Relaxed structures from a DFT study of interstitial H near the interface of amorphous Al2O3 on amorphous InGa3Zn2O8

They can include metastable forms and reference structures, such as a clean host or a free molecule. Learned potentials proposed many of the starting structures, and made any amorphous part.

A periodic cell (Al52Ga30HIn10O158Zn20, charge +1), relaxed in r2SCAN:
271
Lattice="11 0 0 0 11 0 0 0 25.3497" pbc="T T T"
Ga 8.419 4.078 0.183
In 2.578 3.88 0.367
O 0.355 9.829 0.38
Zn 3.538 0.661 0.688
O 5.675 7.221 0.788
Ga 5.571 5.214 0.939
Ga 9.624 9.11 0.927
Ga 3.453 7.312 0.995
O 3.718 5.449 1.123
O 5.785 3.145 1.163
O 1.531 7.652 1.207
O 8.976 5.492 1.253
In 0.009 6.168 1.286
Zn 8.031 1.12 1.369
O 8.947 2.866 1.537
O 2.941 2.295 1.685
Zn 10.979 2.834 1.679
O 0.306 0.956 1.791
O 3.299 10.09 1.75
Zn 1.479 9.588 1.971
O 6.362 0.449 2.229
O 9.011 10.561 2.158
O 9.87 7.838 2.335
O 0.676 4.444 2.398
Ga 5.919 2.152 2.668
O 6.011 5.48 2.789
Zn 8.324 6.481 2.835
O 3.907 7.792 2.769
O 7.236 8.054 3.019
Zn 8.689 3.769 3.243
Ga 10.331 0.331 3.264
Ga 5.618 7.281 3.25
Ga 2.768 2.03 3.476
Ga 3.841 9.874 3.473
In 7.262 10.042 3.493
O 0.413 9.804 3.653
O 7.306 2.522 3.859
O 4.585 2.588 3.906
Zn 4.758 4.636 3.943
O 0.928 6.716 3.875
Ga 10.696 8.067 3.997
O 2.853 0.359 4.14
Ga 1.224 4.811 4.12
O 10.005 1.892 4.259
O 8.723 5.294 4.332
Zn 2.782 7.133 4.317
O 5.41 9.78 4.402
O 1.716 2.951 4.617
O 3.073 5.218 4.696
O 8.69 10.725 4.898
O 2.962 8.909 5.029
O 5.182 7.215 5.113
Ga 8.283 1.581 5.164
Zn 1.641 10.353 5.188
Ga 5.421 2.477 5.612
O 5.888 4.266 5.636
O 9.994 8.007 5.655
Zn 10.691 2.904 5.88
O 0.496 4.71 5.866
O 6.613 1.15 6.023
Ga 4.636 8.836 5.966
In 7.795 5.008 6.235
Zn 4.79 5.899 6.41
O 8.728 2.882 6.484
In 2.408 3.884 6.577
Zn 10.73 6.343 6.633
In 9.127 9.614 6.694
O 0.543 10.302 6.706
O 3.998 2.441 6.773
O 4.511 10.451 6.969
O 7.08 9.198 7.17
Ga 6.285 10.838 7.332
O 0.935 2.458 7.456
O 9.177 5.748 7.513
O 1.34 7.065 7.468
O 6.309 6.037 7.638
O 3.646 5.111 7.748
Zn 1.489 0.592 7.797
O 4.224 8.05 7.763
Ga 0.847 8.749 7.79
O 8.875 0.281 8.063
Ga 4.435 1.931 8.481
In 8.041 2.229 8.474
O 10.106 8.873 8.487
O 6.127 1.181 8.655
Zn 2.894 6.724 8.711
Ga 3.858 9.798 8.659
In 6.19 7.844 8.769
O 3.149 0.739 8.912
Ga 5.441 4.85 8.933
O 2.029 9.545 8.899
O 7.117 4.01 9.057
Ga 0.365 2.75 9.233
Zn 8.766 5.137 9.277
O 9.639 3.227 9.527
O 5.486 9.715 9.609
O 0.257 0.881 9.719
O 4.51 3.314 9.674
O 1.629 3.976 9.792
Ga 9.6 10.928 9.772
O 4.852 6.321 9.95
Ga 9.505 7.918 9.934
O 7.782 7.329 9.978
Zn 1.915 0.055 10.387
O 10.067 6.241 10.376
Zn 6.304 0.236 10.547
O 8.205 0.994 10.543
O 2.109 6.96 10.604
Ga 3.082 3.367 10.822
O 9.812 9.486 10.993
In 0.77 5.427 11.157
O 3.011 9.814 11.319
O 2.453 1.777 11.52
In 9.138 2.576 11.652
Zn 7.863 6.309 11.739
Ga 4.45 6.376 11.756
Ga 2.208 8.307 11.897
O 5.321 1.038 12.025
O 0.004 3.526 11.963
O 3.519 4.698 12.036
O 8.233 4.456 12.128
O 6.096 6.897 12.399
Zn 3.69 0.176 12.519
O 10.299 1.089 12.818
Ga 1.079 1.572 12.794
Ga 9.868 9.111 12.844
O 3.506 7.476 12.964
O 8.519 7.84 12.952
O 0.648 8.338 12.998
O 0.625 5.651 13.275
Ga 6.183 1.875 13.378
O 1.974 0.082 13.483
Ga 6.755 8.246 13.517
O 8.029 2.114 13.603
O 5.992 3.688 13.636
Al 0.074 4.055 13.684
O 6.579 10.043 13.745
Zn 4.111 4.139 13.755
Al 7.834 4.087 13.814
O 1.304 2.853 14.063
Al 0.715 7.061 14.275
O 9.729 10.032 14.427
Ga 9.459 0.946 14.576
O 9.56 4.009 14.578
O 7.524 5.608 14.762
Al 3.76 7.5 14.799
O 4.226 5.705 15.003
O 5.528 1.367 15.088
O 5.781 7.617 15.063
O 3.378 9.303 15.068
Al 2.021 10.483 15.114
O 2.112 6.792 15.258
O 10.352 7.291 15.333
Al 6.497 10.852 15.282
O 3.318 3.428 15.49
Al 5.904 5.784 15.592
Al 8.784 6.507 15.723
Al 1.492 2.511 15.832
O 8.09 0.37 15.895
O 10.574 1.892 15.898
Al 2.579 5.13 15.871
Al 9.974 9.008 15.939
O 2.333 0.954 16.028
O 0.708 9.673 16.025
Al 4.826 2.698 16.148
O 0.884 4.278 16.099
O 8.284 8.235 16.06
Al 9.89 3.575 16.376
O 5.869 4.121 16.451
O 5.763 9.821 16.483
Al 6.606 8.222 16.696
Al 4.098 9.376 16.7
O 8.171 2.871 16.928
O 9.055 5.184 16.908
O 4.123 7.668 17.006
O 6.761 6.374 17.133
Al 7.388 4.414 17.341
Al 8.056 1.216 17.454
O 4.395 1.951 17.647
O 2.72 5.311 17.613
O 2.969 10.206 17.653
O 1.637 2.529 17.8
Al 1.21 9.637 17.754
Al 2.779 1.032 17.905
Al 2.952 6.988 18.135
O 10.264 9.124 18.075
O 10.394 3.464 18.205
Al 1.262 4.349 18.221
O 1.49 7.971 18.199
O 6.617 0.628 18.298
O 6.902 8.548 18.419
O 9.426 0.817 18.513
Al 0.014 1.804 18.529
O 0.211 5.751 18.535
O 0.971 0.203 18.599
Al 9.56 5.076 18.918
Al 7.33 6.846 18.881
Al 10.845 7.446 18.912
O 7.619 4.777 19.062
O 9.077 6.889 19.052
Al 5.223 1.571 19.202
Al 6.46 10.087 19.319
Al 9.523 10.218 19.33
O 3.509 0.93 19.66
O 4.844 9.362 19.707
O 3.508 6.823 19.786
O 1.944 4.247 20.03
O 5.999 6.416 19.978
O 6.001 2.951 20.099
O 8.018 9.995 20.202
O 0.5 1.894 20.273
Al 1.028 0.143 20.484
Al 6.232 4.721 20.485
O 5.882 0.503 20.621
O 9.906 4.754 20.642
O 0.293 7.516 20.636
Al 4.973 7.789 20.618
O 2.16 9.738 20.59
Al 3.819 10.456 20.653
Al 3.01 5.472 20.791
O 10.485 10.316 20.777
H 9.105 2.098 21.099
Al 1.386 3.046 21.223
Al 6.683 1.886 21.428
O 4.45 4.612 21.392
Al 0.143 5.862 21.485
Al 1.823 8.132 21.52
O 8.394 2.511 21.608
O 6.339 8.344 21.662
Al 7.644 9.408 21.825
O 1.88 6.234 21.919
O 3.673 8.171 21.896
O 7.257 4.934 22.015
Al 8.986 4.389 22.139
O 2.776 2.441 22.239
O 1.046 0.395 22.29
O 0.475 3.959 22.395
O 3.951 10.905 22.436
Al 4.253 3.369 22.646
Al 10.709 10.126 22.591
O 9.843 6.088 22.692
O 9.155 9.021 22.69
O 5.804 2.472 22.841
O 7.096 10.816 22.895
Al 2.537 0.819 23.042
O 0.897 8.79 23.041
Al 6.636 5.786 23.449
O 5.032 6.311 23.542
Al 4.271 7.841 23.489
Al 5.353 10.716 23.514
Al 9.321 7.471 23.563
O 9.296 3.912 23.925
O 10.016 0.171 24.032
Al 0.067 3.878 24.068
O 7.656 7.114 24.088
Al 8.249 0.081 24.234
O 5.402 9.083 24.177
O 4.146 3.436 24.403
O 2.947 7.984 24.646
O 2.125 0.516 24.695
O 5.018 0.826 24.821
Al 5.799 2.444 24.764
O 6.74 4.606 24.847
Al 1.139 8.358 24.792
O 7.555 1.575 24.904
O 0.951 5.064 25.039
O 10.344 7.685 24.999
O 0.46 2.494 25.07
Al 6.672 8.244 25.081
Al 0.433 0.666 25.268
O 7.993 9.523 25.31

A periodic cell (Al52Ga30HIn10O158Zn20, charge +1), relaxed in r2SCAN:
271
Lattice="11 0 0 0 11 0 0 0 25.3497" pbc="T T T"
O 7.844 9.354 0.24
Ga 8.327 4.03 0.308
O 0.273 9.918 0.274
In 2.497 3.902 0.473
Zn 7.54 0.309 0.623
Zn 3.607 0.697 0.706
O 5.586 7.161 0.778
Ga 5.511 5.217 0.966
Ga 3.404 7.331 1.031
Ga 9.572 9.1 0.952
O 5.81 3.197 1.184
O 3.657 5.461 1.21
O 8.963 5.542 1.175
O 1.499 7.762 1.241
In 0.009 6.214 1.325
O 8.951 2.869 1.596
O 2.994 2.292 1.699
Zn 10.897 2.872 1.722
O 3.29 10.104 1.717
O 0.351 0.999 1.774
Zn 1.434 9.733 1.912
O 6.267 0.355 2.123
O 8.977 10.574 2.117
O 0.788 4.452 2.338
O 9.859 7.822 2.36
Ga 6.035 2.09 2.6
O 6.008 5.486 2.804
Zn 8.309 6.428 2.821
O 3.915 7.826 2.791
O 7.239 8.012 3.084
Ga 10.27 0.375 3.174
Zn 8.688 3.656 3.315
Ga 5.613 7.271 3.303
Ga 3.846 9.852 3.442
In 7.274 10.031 3.438
Ga 2.825 2.008 3.478
O 0.379 9.848 3.613
O 7.272 2.427 3.931
O 4.653 2.533 3.859
Zn 4.77 4.569 3.914
O 0.942 6.711 3.851
Ga 10.725 8.088 3.98
O 2.862 0.334 4.125
Ga 1.272 4.804 4.092
O 9.998 1.891 4.255
O 8.723 5.237 4.319
Zn 2.789 7.134 4.337
O 5.417 9.794 4.389
O 1.754 2.942 4.596
O 3.106 5.212 4.683
O 8.678 10.686 4.895
O 2.95 8.911 5.043
O 5.165 7.226 5.143
Zn 1.612 10.353 5.144
Ga 8.311 1.52 5.211
Ga 5.49 2.441 5.561
O 5.905 4.251 5.622
O 10.051 8.001 5.653
O 0.527 4.702 5.834
Zn 10.706 2.911 5.865
Ga 4.631 8.857 5.963
O 6.662 1.144 6.12
In 7.806 4.992 6.227
Zn 4.805 5.865 6.392
O 8.76 2.867 6.489
In 2.444 3.854 6.545
Zn 10.754 6.323 6.61
O 4.048 2.421 6.732
In 9.126 9.578 6.679
O 0.559 10.299 6.698
O 4.54 10.448 6.992
O 7.096 9.161 7.199
O 0.954 2.452 7.437
Ga 6.318 10.806 7.388
O 9.195 5.741 7.497
O 1.345 7.053 7.475
O 6.318 6.012 7.633
O 3.656 5.088 7.737
Zn 1.516 0.587 7.764
O 4.227 8.044 7.773
Ga 0.861 8.746 7.772
O 8.856 0.257 8.052
Ga 4.447 1.908 8.446
In 8.035 2.212 8.463
O 10.118 8.872 8.479
O 6.129 1.157 8.704
Zn 2.908 6.71 8.689
Ga 3.865 9.778 8.667
In 6.191 7.817 8.767
O 3.147 0.735 8.901
Ga 5.446 4.824 8.917
O 2.036 9.523 8.908
O 7.127 3.993 9.06
Ga 0.371 2.734 9.208
Zn 8.779 5.121 9.256
O 9.647 3.211 9.516
O 5.491 9.691 9.628
O 0.254 0.869 9.705
O 4.513 3.288 9.653
Ga 9.604 10.906 9.748
O 1.634 3.952 9.787
O 4.859 6.293 9.939
Ga 9.517 7.894 9.91
O 7.796 7.298 9.967
Zn 1.908 0.041 10.368
O 10.088 6.223 10.362
O 8.219 0.969 10.546
Zn 6.302 0.226 10.565
O 2.144 6.934 10.614
Ga 3.093 3.342 10.804
O 9.821 9.465 10.975
In 0.788 5.407 11.144
O 2.996 9.818 11.335
O 2.459 1.763 11.527
In 9.147 2.558 11.632
Zn 7.859 6.286 11.721
Ga 4.434 6.358 11.737
Ga 2.208 8.297 11.891
O 5.317 1.029 12.045
O 0.021 3.503 11.959
O 3.521 4.671 12.032
O 8.25 4.437 12.125
O 6.088 6.883 12.377
Zn 3.67 0.186 12.523
O 10.3 1.1 12.829
Ga 1.08 1.584 12.796
Ga 9.867 9.094 12.815
O 8.515 7.827 12.937
O 3.506 7.463 12.961
O 0.65 8.326 12.997
O 0.627 5.635 13.268
Ga 6.178 1.876 13.388
O 1.96 0.093 13.508
Ga 6.75 8.238 13.481
O 8.025 2.104 13.617
O 5.992 3.691 13.639
Al 0.073 4.04 13.67
O 6.588 10.031 13.746
Zn 4.098 4.118 13.756
Al 7.848 4.068 13.806
O 1.307 2.855 14.087
Al 0.72 7.043 14.265
O 9.727 10.031 14.392
Ga 9.461 0.95 14.575
O 9.572 3.988 14.584
O 7.537 5.596 14.739
Al 3.755 7.487 14.783
O 4.222 5.691 15.005
O 5.77 7.603 15.03
O 5.535 1.361 15.106
O 3.343 9.288 15.076
Al 1.994 10.482 15.131
O 2.112 6.779 15.262
O 10.351 7.285 15.315
Al 6.507 10.846 15.277
O 3.324 3.414 15.513
Al 5.913 5.753 15.555
Al 8.782 6.498 15.716
O 8.097 0.351 15.915
O 10.579 1.88 15.913
Al 1.508 2.5 15.858
Al 2.592 5.124 15.891
Al 9.963 9.005 15.876
O 8.285 8.235 16.04
O 2.345 0.935 16.065
O 0.903 4.269 16.148
O 0.673 9.686 16.062
Al 4.828 2.682 16.172
Al 9.902 3.56 16.385
O 5.879 4.105 16.444
O 5.753 9.819 16.471
Al 6.581 8.199 16.637
Al 4.082 9.38 16.688
O 9.063 5.169 16.895
O 8.175 2.851 16.957
O 4.152 7.677 17.023
O 6.777 6.361 17.083
Al 7.396 4.403 17.329
Al 8.074 1.194 17.479
O 2.742 5.324 17.635
O 4.413 1.949 17.69
O 2.982 10.182 17.701
O 1.655 2.525 17.831
Al 1.185 9.636 17.8
Al 2.793 1.014 17.952
Al 2.97 7.006 18.147
O 10.395 3.463 18.22
Al 1.263 4.357 18.215
O 1.494 7.962 18.209
O 10.297 9.139 18.195
O 6.624 0.597 18.348
O 6.902 8.518 18.353
O 9.43 0.796 18.546
O 0.213 5.759 18.538
O 1.001 0.22 18.636
Al 0.016 1.809 18.569
Al 7.345 6.829 18.83
Al 9.568 5.088 18.909
Al 10.846 7.454 18.937
O 7.622 4.821 19.04
O 9.081 6.897 19.023
Al 5.258 1.584 19.242
Al 6.54 10.005 19.23
Al 9.505 10.218 19.417
O 3.613 0.868 19.717
O 3.506 6.896 19.815
O 5.977 6.461 19.9
O 4.987 9.439 19.894
O 6.033 3.052 20.048
O 1.92 4.29 20.042
O 0.542 1.91 20.293
O 7.986 9.889 20.251
Al 6.195 4.806 20.447
Al 1.004 0.159 20.52
O 9.881 4.791 20.649
O 2.103 9.708 20.575
O 6.097 0.742 20.74
O 0.248 7.503 20.681
Al 5.023 7.79 20.701
Al 3.739 10.37 20.734
Al 2.983 5.526 20.775
O 10.453 10.376 20.857
Al 1.381 3.083 21.234
O 4.43 4.678 21.356
Al 6.742 2.225 21.486
Al 0.126 5.858 21.529
H 6.334 0.162 21.585
Al 1.779 8.146 21.563
O 6.424 8.142 21.775
O 1.876 6.263 21.945
O 3.675 8.255 21.92
Al 7.645 9.338 21.944
O 8.421 2.491 21.992
O 7.251 4.947 21.976
Al 8.983 4.372 22.122
O 1.12 0.397 22.299
O 2.768 2.522 22.257
O 0.453 3.999 22.404
O 3.988 10.953 22.462
Al 4.188 3.521 22.696
Al 10.68 10.204 22.658
O 5.731 2.65 22.848
O 9.83 5.996 22.812
O 9.187 9.025 22.785
O 6.906 10.763 22.753
Al 2.58 0.892 23.053
O 0.881 8.835 23.059
Al 6.609 5.817 23.416
O 4.979 6.28 23.503
Al 4.234 7.828 23.522
Al 8.865 1.872 23.622
Al 9.306 7.455 23.626
Al 5.36 10.697 23.607
O 10.08 0.6 23.914
O 9.343 3.68 23.993
Al 0.129 4.019 24.101
O 7.633 7.095 24.109
O 5.344 9.059 24.25
O 4.078 3.507 24.459
O 2.177 0.596 24.709
Al 5.765 2.61 24.745
O 2.897 7.944 24.651
O 7.562 1.889 24.804
O 6.714 4.611 24.813
Al 1.107 8.39 24.808
O 5.137 0.89 24.869
O 0.968 5.224 25.03
O 10.342 7.698 25.034
O 0.59 2.642 25.113
Al 6.62 8.179 25.133
Al 0.482 0.778 25.267

A periodic cell (Al52Ga30HIn10O158Zn20, net moment 1 μB), relaxed in r2SCAN:
271
Lattice="11 0 0 0 11 0 0 0 25.3497" pbc="T T T"
Ga 8.422 4.095 0.179
In 2.567 3.881 0.381
O 0.363 9.833 0.37
Zn 3.544 0.654 0.691
O 5.643 7.214 0.733
Ga 5.564 5.209 0.942
Ga 9.628 9.116 0.92
Ga 3.475 7.321 0.987
O 3.713 5.45 1.116
O 5.782 3.149 1.158
O 8.99 5.514 1.224
O 1.544 7.659 1.195
In 0.027 6.174 1.294
Zn 8.032 1.138 1.372
O 8.948 2.881 1.526
O 2.951 2.284 1.679
Zn 10.973 2.83 1.685
O 3.308 10.069 1.73
O 0.306 0.954 1.792
Zn 1.479 9.593 1.972
O 9.015 10.569 2.135
O 6.358 0.452 2.213
O 9.872 7.846 2.325
O 0.72 4.434 2.367
Ga 5.911 2.152 2.665
O 6.011 5.491 2.781
Zn 8.322 6.48 2.814
O 3.921 7.785 2.77
O 7.228 8.063 2.95
Ga 10.32 0.332 3.274
Zn 8.719 3.746 3.266
Ga 5.628 7.285 3.282
Ga 2.769 2.025 3.473
Ga 3.85 9.859 3.459
In 7.27 10.045 3.477
O 0.416 9.805 3.651
O 7.303 2.524 3.845
O 0.92 6.71 3.834
O 4.581 2.59 3.903
Zn 4.763 4.638 3.945
Ga 10.694 8.065 3.991
O 2.862 0.346 4.12
Ga 1.232 4.803 4.106
O 9.991 1.931 4.23
O 8.725 5.304 4.313
Zn 2.767 7.132 4.302
O 5.421 9.76 4.385
O 1.717 2.949 4.61
O 3.073 5.228 4.688
O 8.72 10.738 4.868
O 2.975 8.898 5.023
O 5.223 7.209 5.13
Ga 8.275 1.588 5.159
Zn 1.654 10.344 5.185
Ga 5.413 2.475 5.616
O 5.885 4.264 5.631
O 9.999 8.005 5.653
O 0.491 4.72 5.845
Zn 10.68 2.916 5.878
O 6.607 1.137 6.001
Ga 4.652 8.832 5.964
In 7.799 5.021 6.22
Zn 4.796 5.892 6.42
O 8.714 2.894 6.476
In 2.402 3.896 6.581
Zn 10.732 6.344 6.633
In 9.129 9.618 6.685
O 0.566 10.299 6.713
O 3.984 2.436 6.77
O 4.517 10.449 6.963
O 7.079 9.191 7.156
Ga 6.295 10.839 7.331
O 0.922 2.475 7.45
O 9.177 5.752 7.516
O 1.333 7.062 7.485
O 6.319 6.022 7.647
Zn 1.498 0.62 7.767
O 3.649 5.111 7.758
O 4.234 8.041 7.753
Ga 0.851 8.753 7.805
O 8.857 0.286 8.051
Ga 4.424 1.925 8.479
In 8.033 2.24 8.473
O 10.106 8.898 8.502
Ga 3.862 9.789 8.649
O 6.121 1.182 8.65
Zn 2.898 6.729 8.713
In 6.199 7.841 8.763
O 3.137 0.725 8.903
Ga 5.445 4.845 8.947
O 2.047 9.495 8.936
O 7.117 4.011 9.118
Ga 0.36 2.746 9.232
Zn 8.766 5.138 9.276
O 9.637 3.23 9.532
O 5.483 9.709 9.61
O 0.252 0.876 9.716
O 4.505 3.304 9.679
O 1.627 3.972 9.797
Ga 9.595 10.916 9.756
Ga 9.507 7.92 9.94
O 4.855 6.324 9.953
O 7.782 7.334 9.992
Zn 1.901 0.028 10.371
O 10.068 6.242 10.385
Zn 6.304 0.233 10.541
O 8.202 0.984 10.545
O 2.135 6.949 10.631
Ga 3.079 3.363 10.824
O 9.813 9.483 11.008
In 0.774 5.425 11.153
O 3.003 9.824 11.346
O 2.453 1.773 11.529
In 9.127 2.571 11.642
Zn 7.856 6.302 11.736
Ga 4.435 6.383 11.752
Ga 2.206 8.312 11.909
O 5.324 1.039 12.031
O 0.002 3.515 11.963
O 3.518 4.695 12.042
O 8.24 4.456 12.151
O 6.088 6.888 12.409
Zn 3.675 0.204 12.514
O 10.29 1.095 12.835
Ga 1.07 1.579 12.791
Ga 9.862 9.105 12.849
O 3.506 7.479 12.98
O 8.517 7.827 12.975
O 0.648 8.338 13.017
O 0.617 5.646 13.28
Ga 6.183 1.873 13.383
O 1.964 0.095 13.498
Ga 6.75 8.239 13.517
O 8.026 2.114 13.624
O 5.991 3.685 13.658
Al 0.06 4.05 13.672
Zn 4.112 4.14 13.754
Al 7.835 4.079 13.827
O 6.582 10.035 13.757
O 1.289 2.857 14.075
Al 0.715 7.054 14.279
O 9.725 10.027 14.436
Ga 9.457 0.944 14.582
O 9.563 4.011 14.595
O 7.522 5.599 14.779
Al 3.758 7.498 14.806
O 4.224 5.703 15.014
O 5.527 1.363 15.098
O 5.782 7.613 15.073
O 3.373 9.302 15.081
Al 2.017 10.483 15.119
O 2.111 6.786 15.267
O 10.356 7.286 15.345
Al 6.496 10.848 15.288
O 3.316 3.424 15.494
Al 5.902 5.781 15.599
Al 8.787 6.503 15.725
Al 1.487 2.509 15.839
O 8.088 0.366 15.904
O 10.572 1.89 15.917
Al 2.584 5.125 15.877
Al 9.974 9.004 15.941
O 2.33 0.953 16.039
O 0.705 9.674 16.035
O 0.89 4.275 16.132
O 8.287 8.227 16.074
Al 4.825 2.695 16.151
Al 9.889 3.574 16.385
O 5.863 4.12 16.465
O 5.762 9.818 16.491
Al 6.605 8.217 16.702
Al 4.096 9.376 16.709
O 8.168 2.871 16.935
O 9.054 5.184 16.919
O 4.123 7.668 17.015
O 6.755 6.37 17.144
Al 7.385 4.416 17.347
Al 8.053 1.216 17.459
O 2.726 5.311 17.62
O 4.394 1.949 17.652
O 2.966 10.205 17.662
O 1.636 2.525 17.811
Al 1.209 9.636 17.761
Al 2.778 1.032 17.91
Al 2.952 6.987 18.138
O 10.265 9.122 18.085
O 10.39 3.464 18.213
Al 1.258 4.35 18.212
O 1.489 7.969 18.203
O 6.615 0.626 18.302
O 6.901 8.545 18.427
O 9.425 0.82 18.517
Al 0.013 1.805 18.529
O 0.208 5.753 18.534
O 0.965 0.203 18.604
Al 9.56 5.076 18.922
Al 7.329 6.843 18.889
Al 10.844 7.445 18.918
O 7.618 4.777 19.069
O 9.075 6.889 19.061
Al 5.222 1.567 19.205
Al 6.458 10.084 19.325
Al 9.527 10.223 19.332
O 3.506 0.929 19.665
O 4.836 9.363 19.696
O 3.509 6.824 19.788
O 1.937 4.252 20.03
O 5.997 6.412 19.984
O 6.007 2.944 20.097
O 8.022 10.005 20.199
O 0.496 1.896 20.276
Al 1.025 0.147 20.488
Al 6.229 4.715 20.488
O 5.88 0.498 20.622
O 9.908 4.753 20.643
O 0.294 7.512 20.639
Al 4.972 7.792 20.614
O 2.151 9.738 20.584
Al 3.812 10.449 20.654
Al 3.011 5.471 20.79
O 10.484 10.321 20.782
H 9.108 2.091 21.102
Al 1.384 3.049 21.222
Al 6.685 1.879 21.431
O 4.447 4.599 21.377
Al 0.148 5.857 21.491
Al 1.822 8.134 21.522
O 8.394 2.508 21.604
O 6.343 8.364 21.637
Al 7.65 9.418 21.822
O 1.887 6.238 21.919
O 3.673 8.191 21.886
O 7.258 4.931 22.012
Al 8.986 4.39 22.139
O 2.773 2.444 22.236
O 1.049 0.398 22.291
O 0.478 3.967 22.394
O 3.949 10.91 22.431
Al 4.25 3.372 22.647
Al 10.71 10.13 22.597
O 9.841 6.091 22.689
O 9.158 9.022 22.684
O 5.801 2.473 22.837
O 7.102 10.829 22.886
Al 2.538 0.826 23.044
O 0.901 8.794 23.037
Al 6.635 5.787 23.445
O 5.031 6.312 23.477
Al 4.273 7.844 23.479
Al 5.355 10.723 23.505
Al 9.322 7.474 23.564
O 9.296 3.91 23.917
O 10.014 0.175 24.028
Al 0.067 3.882 24.069
O 7.653 7.119 24.077
Al 8.247 0.088 24.237
O 5.408 9.088 24.155
O 4.141 3.441 24.402
O 2.952 7.984 24.631
O 2.127 0.521 24.695
O 5.015 0.828 24.811
Al 5.795 2.448 24.764
O 6.737 4.613 24.841
Al 1.147 8.361 24.79
O 7.55 1.58 24.899
O 0.951 5.072 25.026
O 10.35 7.694 24.99
O 0.458 2.495 25.066
Al 6.671 8.251 25.074
Al 0.437 0.669 25.274
O 7.991 9.526 25.294
